Relaxed structures from a DFT study of interstitial He at the intrinsic stacking fault on (111) in C (Fd-3m)

They can include metastable forms, forms that only their symmetry keeps from distorting, and reference structures, such as a clean host or a free molecule. Many lattices were held, and may come from another functional. Learned potentials proposed many of the starting structures, and made any amorphous part.

A periodic cell with the fault and a point defect at one site (264 C and 1 He atoms), relaxed in r2SCAN:
265
Lattice="7.5537 -4.3611 0 0 8.7223 0 0 0 22.6721" pbc="T T T"
C 3.779 -2.179 1.514
C 6.297 -2.179 1.514
C 0.003 0.002 1.514
C 2.521 0.002 1.514
C 5.038 0.002 1.514
C 1.262 2.182 1.514
C 3.78 2.182 1.514
C 6.297 2.182 1.514
C 0.003 4.363 1.514
C 2.521 4.363 1.514
C 5.039 4.363 1.514
C 1.262 6.543 1.514
C 5.039 -2.906 2.028
C 1.262 -0.725 2.028
C 3.779 -0.725 2.028
C 6.297 -0.725 2.028
C 0.003 1.455 2.028
C 2.521 1.455 2.028
C 5.038 1.455 2.028
C 1.262 3.636 2.028
C 3.78 3.636 2.028
C 6.298 3.636 2.028
C 0.003 5.816 2.028
C 2.52 5.816 2.028
C 5.039 -2.906 3.569
C 1.262 -0.725 3.569
C 3.78 -0.725 3.569
C 6.298 -0.725 3.569
C 0.003 1.455 3.569
C 2.521 1.455 3.569
C 5.039 1.455 3.569
C 1.262 3.636 3.569
C 3.78 3.636 3.569
C 6.298 3.636 3.569
C 0.003 5.817 3.569
C 2.521 5.817 3.569
C 6.298 -3.633 4.083
C 2.521 -1.452 4.083
C 5.039 -1.452 4.083
C 1.262 0.729 4.083
C 3.78 0.729 4.083
C 6.298 0.729 4.083
C 0.003 2.909 4.083
C 2.521 2.909 4.083
C 5.039 2.909 4.083
C 1.262 5.09 4.083
C 3.78 5.09 4.083
C 0.003 7.27 4.083
C 6.298 -3.633 5.624
C 2.521 -1.452 5.624
C 5.039 -1.452 5.624
C 1.262 0.728 5.624
C 3.78 0.729 5.624
C 6.298 0.729 5.624
C 0.003 2.909 5.624
C 2.521 2.909 5.624
C 5.039 2.909 5.624
C 1.262 5.09 5.624
C 3.78 5.09 5.624
C 0.003 7.27 5.624
C 3.78 -2.179 6.137
C 6.298 -2.179 6.138
C 0.003 0.002 6.139
C 2.521 0.002 6.138
C 5.039 0.002 6.137
C 1.262 2.182 6.138
C 3.78 2.182 6.137
C 6.298 2.182 6.138
C 0.003 4.363 6.137
C 2.521 4.363 6.137
C 5.039 4.363 6.138
C 1.262 6.544 6.138
C 3.78 -2.179 7.678
C 6.298 -2.179 7.679
C 0.003 0.001 7.68
C 2.521 0.002 7.679
C 5.039 0.002 7.677
C 1.262 2.182 7.679
C 3.78 2.182 7.678
C 6.298 2.182 7.679
C 0.003 4.363 7.678
C 2.521 4.363 7.677
C 5.039 4.363 7.679
C 1.262 6.543 7.679
C 5.038 -2.906 8.193
C 1.262 -0.726 8.194
C 3.781 -0.725 8.192
C 6.297 -0.725 8.192
C 0.003 1.455 8.194
C 2.522 1.456 8.193
C 5.038 1.454 8.192
C 1.262 3.636 8.192
C 3.779 3.636 8.192
C 6.297 3.636 8.194
C 0.003 5.816 8.193
C 2.521 5.816 8.192
C 5.038 -2.905 9.732
C 1.263 -0.726 9.735
C 3.781 -0.726 9.731
C 6.297 -0.724 9.731
C 0.003 1.457 9.735
C 2.521 1.456 9.732
C 5.037 1.454 9.731
C 1.262 3.637 9.731
C 3.778 3.635 9.731
C 6.296 3.635 9.735
C 0.003 5.815 9.732
C 2.522 5.815 9.731
C 2.526 -1.456 10.247
C 0.003 2.915 10.247
C 5.033 2.905 10.247
C 6.294 -3.631 10.251
C 5.039 -1.452 10.251
C 1.265 0.73 10.251
C 3.78 0.727 10.251
C 6.297 0.729 10.251
C 2.52 2.909 10.251
C 1.263 5.09 10.251
C 3.78 5.088 10.251
C 0.003 7.266 10.251
C 6.283 -3.625 11.811
C 2.537 -1.462 11.807
C 5.04 -1.45 11.817
C 1.276 0.736 11.811
C 3.781 0.726 11.817
C 6.295 0.728 11.817
C 0.003 2.927 11.807
C 2.52 2.911 11.817
C 5.023 2.899 11.807
C 1.264 5.089 11.817
C 3.778 5.087 11.817
C 0.003 7.253 11.811
C 5.033 -2.903 12.339
C 1.303 -0.75 12.326
C 3.785 -0.727 12.339
C 6.296 -0.721 12.339
C 0.002 1.502 12.326
C 2.526 1.458 12.339
C 5.035 1.451 12.339
C 1.263 3.64 12.339
C 3.775 3.634 12.339
C 6.256 3.611 12.326
C 0.003 5.809 12.339
C 2.524 5.812 12.339
He 0.003 0.001 13.123
C 5.032 -2.903 13.906
C 1.302 -0.749 13.92
C 3.784 -0.727 13.906
C 6.296 -0.721 13.906
C 0.003 1.501 13.919
C 2.527 1.458 13.906
C 5.035 1.451 13.906
C 1.263 3.64 13.906
C 3.775 3.634 13.906
C 6.257 3.612 13.92
C 0.003 5.809 13.906
C 2.524 5.812 13.906
C 6.283 -3.625 14.43
C 2.536 -1.462 14.434
C 5.039 -1.45 14.424
C 1.276 0.736 14.43
C 3.781 0.726 14.424
C 6.295 0.727 14.424
C 0.002 2.926 14.434
C 2.52 2.911 14.424
C 5.023 2.899 14.434
C 1.264 5.089 14.424
C 3.778 5.087 14.424
C 0.003 7.253 14.43
C 6.294 -3.631 15.967
C 2.526 -1.456 15.971
C 5.039 -1.452 15.967
C 1.265 0.73 15.967
C 3.78 0.727 15.967
C 6.296 0.728 15.967
C 0.003 2.915 15.971
C 2.52 2.909 15.967
C 5.033 2.905 15.971
C 1.262 5.089 15.967
C 3.779 5.088 15.966
C 0.003 7.266 15.967
C 3.781 -2.181 16.483
C 6.297 -2.178 16.482
C 0.002 0.001 16.476
C 2.522 0 16.482
C 5.038 0.001 16.481
C 1.262 2.184 16.482
C 3.777 2.18 16.484
C 6.296 2.18 16.482
C 0.002 4.365 16.484
C 2.52 4.362 16.481
C 5.036 4.361 16.482
C 1.263 6.541 16.482
C 3.781 -2.18 18.024
C 6.297 -2.179 18.023
C 0.003 0.001 18.02
C 2.521 0.001 18.022
C 5.038 0.001 18.022
C 1.262 2.182 18.023
C 3.778 2.181 18.024
C 6.297 2.181 18.022
C 0.003 4.364 18.024
C 2.52 4.362 18.022
C 5.038 4.362 18.022
C 1.262 6.542 18.023
C 5.039 -2.907 18.537
C 1.261 -0.726 18.535
C 3.78 -0.726 18.536
C 6.297 -0.725 18.536
C 0.002 1.455 18.535
C 2.52 1.454 18.537
C 5.038 1.455 18.536
C 1.261 3.636 18.536
C 3.779 3.635 18.537
C 6.297 3.635 18.535
C 0.002 5.816 18.537
C 2.521 5.816 18.537
C 5.039 -2.906 20.077
C 1.261 -0.726 20.077
C 3.78 -0.726 20.077
C 6.297 -0.725 20.077
C 0.003 1.455 20.077
C 2.52 1.455 20.077
C 5.038 1.455 20.077
C 1.262 3.636 20.077
C 3.779 3.635 20.077
C 6.297 3.636 20.076
C 0.002 5.816 20.078
C 2.521 5.816 20.077
C 6.298 -3.633 20.591
C 2.52 -1.452 20.591
C 5.038 -1.453 20.591
C 1.261 0.728 20.591
C 3.779 0.728 20.591
C 6.297 0.728 20.591
C 0.003 2.909 20.59
C 2.52 2.909 20.591
C 5.038 2.909 20.591
C 1.262 5.089 20.591
C 3.779 5.089 20.591
C 0.002 7.27 20.591
C 6.297 -3.633 22.132
C 2.52 -1.452 22.132
C 5.038 -1.452 22.132
C 1.261 0.728 22.132
C 3.779 0.728 22.132
C 6.297 0.728 22.132
C 0.002 2.909 22.132
C 2.52 2.909 22.132
C 5.038 2.909 22.132
C 1.262 5.09 22.132
C 3.779 5.089 22.132
C 0.002 7.27 22.132
C 3.779 -2.179 22.645
C 6.297 -2.179 22.645
C 0.003 0.001 22.645
C 2.52 0.002 22.645
C 5.038 0.001 22.645
C 1.261 2.182 22.645
C 3.779 2.182 22.645
C 6.297 2.182 22.645
C 0.003 4.363 22.645
C 2.52 4.363 22.646
C 5.038 4.363 22.645
C 1.261 6.543 22.645

A periodic cell with the fault and a point defect at one site (264 C and 1 He atoms), relaxed in r2SCAN:
265
Lattice="7.5537 -4.3611 0 0 8.7223 0 0 0 22.6721" pbc="T T T"
C 6.275 -2.169 1.504
C 2.546 -0.016 1.49
C 5.039 0.002 1.512
C 7.551 0.001 1.512
C 1.259 2.212 1.49
C 3.797 2.192 1.504
C 6.295 2.177 1.512
C 7.526 4.345 1.49
C 2.521 4.362 1.512
C 5.033 4.363 1.512
C 1.259 6.519 1.504
C 3.777 6.538 1.512
C 7.508 -2.881 2.009
C 3.785 -0.732 2.023
C 6.291 -0.722 2.026
C 7.552 1.447 2.026
C 2.564 1.48 2.009
C 5.042 1.454 2.026
C 1.259 3.643 2.023
C 3.781 3.639 2.026
C 6.287 3.629 2.023
C 2.521 5.809 2.026
C 5.03 5.815 2.026
C 1.259 7.942 2.009
He 1.259 0.726 2.544
C 7.525 -2.891 3.596
C 3.775 -0.726 3.572
C 6.291 -0.723 3.573
C 7.553 1.448 3.573
C 2.547 1.47 3.596
C 5.042 1.455 3.573
C 1.259 3.632 3.572
C 3.781 3.638 3.573
C 6.297 3.635 3.572
C 2.519 5.809 3.573
C 5.031 5.816 3.573
C 1.259 7.962 3.596
C 5.033 -1.452 4.087
C 7.547 -1.448 4.094
C 1.259 0.727 4.144
C 3.786 0.729 4.094
C 6.295 0.726 4.087
C 2.525 2.913 4.094
C 5.039 2.909 4.087
C 7.552 2.897 4.094
C 1.259 5.084 4.087
C 3.777 5.088 4.087
C 6.286 5.09 4.094
C 2.52 7.259 4.094
C 5.035 -1.454 5.632
C 7.553 -1.451 5.636
C 3.781 0.726 5.636
C 6.295 0.727 5.632
C 2.52 2.911 5.636
C 5.037 2.908 5.632
C 7.552 2.904 5.636
C 1.259 5.087 5.632
C 3.777 5.088 5.632
C 6.292 5.087 5.636
C 2.52 7.265 5.636
C 1.259 0.727 5.656
C 3.778 -2.182 6.148
C 6.294 -2.18 6.147
C 5.037 -0.001 6.148
C 3.778 2.181 6.147
C 6.294 2.18 6.148
C 0 4.362 6.148
C 2.518 4.362 6.148
C 5.035 4.361 6.148
C 1.259 6.54 6.147
C 2.522 -0.002 6.154
C 1.259 2.184 6.153
C 7.551 4.359 6.153
C 3.778 -2.181 7.689
C 6.295 -2.18 7.689
C 2.521 -0.001 7.691
C 5.037 -0.001 7.689
C 1.259 2.183 7.691
C 3.778 2.181 7.688
C 6.294 2.18 7.689
C 0 4.362 7.689
C 2.518 4.362 7.689
C 5.035 4.36 7.689
C 7.552 4.36 7.691
C 1.259 6.541 7.689
C 5.036 -2.908 8.203
C 1.259 -0.728 8.203
C 3.779 -0.728 8.204
C 6.295 -0.727 8.203
C 0 1.454 8.203
C 2.519 1.454 8.203
C 5.036 1.453 8.203
C 1.259 3.636 8.204
C 3.777 3.634 8.203
C 6.294 3.634 8.204
C 0 5.815 8.203
C 2.518 5.815 8.203
C 5.036 -2.907 9.742
C 1.259 -0.727 9.742
C 3.778 -0.727 9.742
C 6.295 -0.727 9.742
C 0 1.454 9.742
C 2.519 1.454 9.742
C 5.036 1.454 9.742
C 1.259 3.635 9.743
C 3.777 3.634 9.742
C 6.295 3.634 9.742
C 0 5.815 9.742
C 2.518 5.815 9.742
C 6.295 -3.634 10.26
C 2.519 -1.454 10.26
C 5.037 -1.454 10.26
C 1.259 0.727 10.259
C 3.777 0.727 10.26
C 6.295 0.727 10.26
C 0 2.908 10.26
C 2.518 2.908 10.26
C 5.036 2.907 10.26
C 1.259 5.089 10.26
C 3.777 5.088 10.26
C 0 7.269 10.26
C 6.295 -3.634 11.822
C 2.519 -1.453 11.822
C 5.037 -1.454 11.822
C 1.26 0.727 11.822
C 3.777 0.727 11.822
C 6.295 0.727 11.822
C 0.001 2.908 11.822
C 2.518 2.908 11.822
C 5.036 2.907 11.822
C 1.26 5.088 11.822
C 3.777 5.088 11.822
C 0 7.269 11.822
C 5.036 -2.907 12.343
C 1.26 -0.727 12.343
C 3.778 -0.727 12.343
C 6.295 -0.727 12.343
C 0.001 1.454 12.343
C 2.518 1.454 12.343
C 5.036 1.454 12.343
C 1.26 3.635 12.343
C 3.777 3.634 12.343
C 6.295 3.634 12.343
C 0.001 5.815 12.343
C 2.519 5.815 12.343
C 5.036 -2.907 13.905
C 1.259 -0.727 13.905
C 3.778 -0.726 13.906
C 6.296 -0.726 13.905
C 0.001 1.454 13.905
C 2.519 1.454 13.905
C 5.036 1.454 13.906
C 1.26 3.635 13.905
C 3.777 3.635 13.905
C 6.295 3.635 13.906
C 0.001 5.815 13.906
C 2.519 5.815 13.905
C 6.295 -3.634 14.423
C 2.519 -1.453 14.423
C 5.037 -1.453 14.423
C 1.26 0.727 14.423
C 3.777 0.727 14.423
C 6.295 0.727 14.423
C 0.001 2.908 14.423
C 2.518 2.908 14.423
C 5.036 2.908 14.423
C 1.26 5.088 14.423
C 3.777 5.088 14.423
C 0.001 7.269 14.423
C 6.295 -3.634 15.962
C 2.518 -1.453 15.962
C 5.036 -1.453 15.962
C 1.26 0.727 15.962
C 3.777 0.727 15.962
C 6.295 0.727 15.962
C 0.001 2.908 15.962
C 2.518 2.908 15.962
C 5.036 2.908 15.962
C 1.26 5.088 15.962
C 3.777 5.088 15.962
C 0.001 7.269 15.962
C 3.777 -2.18 16.475
C 6.295 -2.18 16.476
C 0.001 0 16.476
C 2.518 0 16.476
C 5.036 0.001 16.475
C 1.259 2.181 16.476
C 3.777 2.181 16.476
C 6.295 2.181 16.475
C 0.001 4.362 16.475
C 2.519 4.361 16.475
C 5.036 4.362 16.475
C 1.26 6.542 16.476
C 3.777 -2.18 18.015
C 6.295 -2.18 18.016
C 0.001 0 18.016
C 2.518 0 18.016
C 5.036 0 18.015
C 1.259 2.181 18.016
C 3.777 2.181 18.016
C 6.295 2.181 18.015
C 0.001 4.361 18.016
C 2.519 4.361 18.015
C 5.036 4.361 18.015
C 1.26 6.542 18.016
C 5.036 -2.907 18.529
C 1.259 -0.727 18.53
C 3.777 -0.727 18.529
C 6.295 -0.726 18.529
C 0.001 1.454 18.53
C 2.518 1.454 18.53
C 5.037 1.454 18.529
C 1.26 3.634 18.529
C 3.778 3.635 18.529
C 6.296 3.635 18.529
C 0.001 5.815 18.529
C 2.518 5.814 18.529
C 5.035 -2.907 20.069
C 1.259 -0.727 20.071
C 3.777 -0.727 20.069
C 6.294 -0.726 20.069
C 0 1.454 20.071
C 2.519 1.454 20.071
C 5.037 1.454 20.069
C 1.26 3.634 20.069
C 3.778 3.635 20.069
C 6.295 3.635 20.069
C 0 5.814 20.069
C 2.518 5.814 20.069
C 6.293 -3.633 20.582
C 5.035 -1.453 20.582
C 7.553 -1.453 20.582
C 1.259 0.727 20.586
C 3.779 0.728 20.582
C 6.295 0.727 20.583
C 2.52 2.908 20.582
C 5.038 2.908 20.582
C 1.259 5.086 20.582
C 3.777 5.088 20.583
C 0 7.267 20.582
C 2.518 7.267 20.582
C 5.034 -1.453 22.123
C 7.551 -1.452 22.122
C 1.259 0.727 22.128
C 3.78 0.728 22.122
C 6.295 0.727 22.125
C 2.521 2.91 22.122
C 5.038 2.908 22.122
C 1.259 5.085 22.122
C 3.777 5.088 22.125
C 6.291 5.089 22.122
C -0.001 7.265 22.122
C 2.519 7.265 22.121
C 6.29 -2.177 22.635
C 2.525 -0.004 22.633
C 5.037 0.001 22.639
C 7.553 0 22.639
C 1.259 2.188 22.633
C 3.783 2.184 22.635
C 6.295 2.179 22.639
C 2.519 4.361 22.639
C 5.035 4.362 22.639
C 7.547 4.357 22.632
C 1.259 6.535 22.635
C 3.777 6.54 22.639
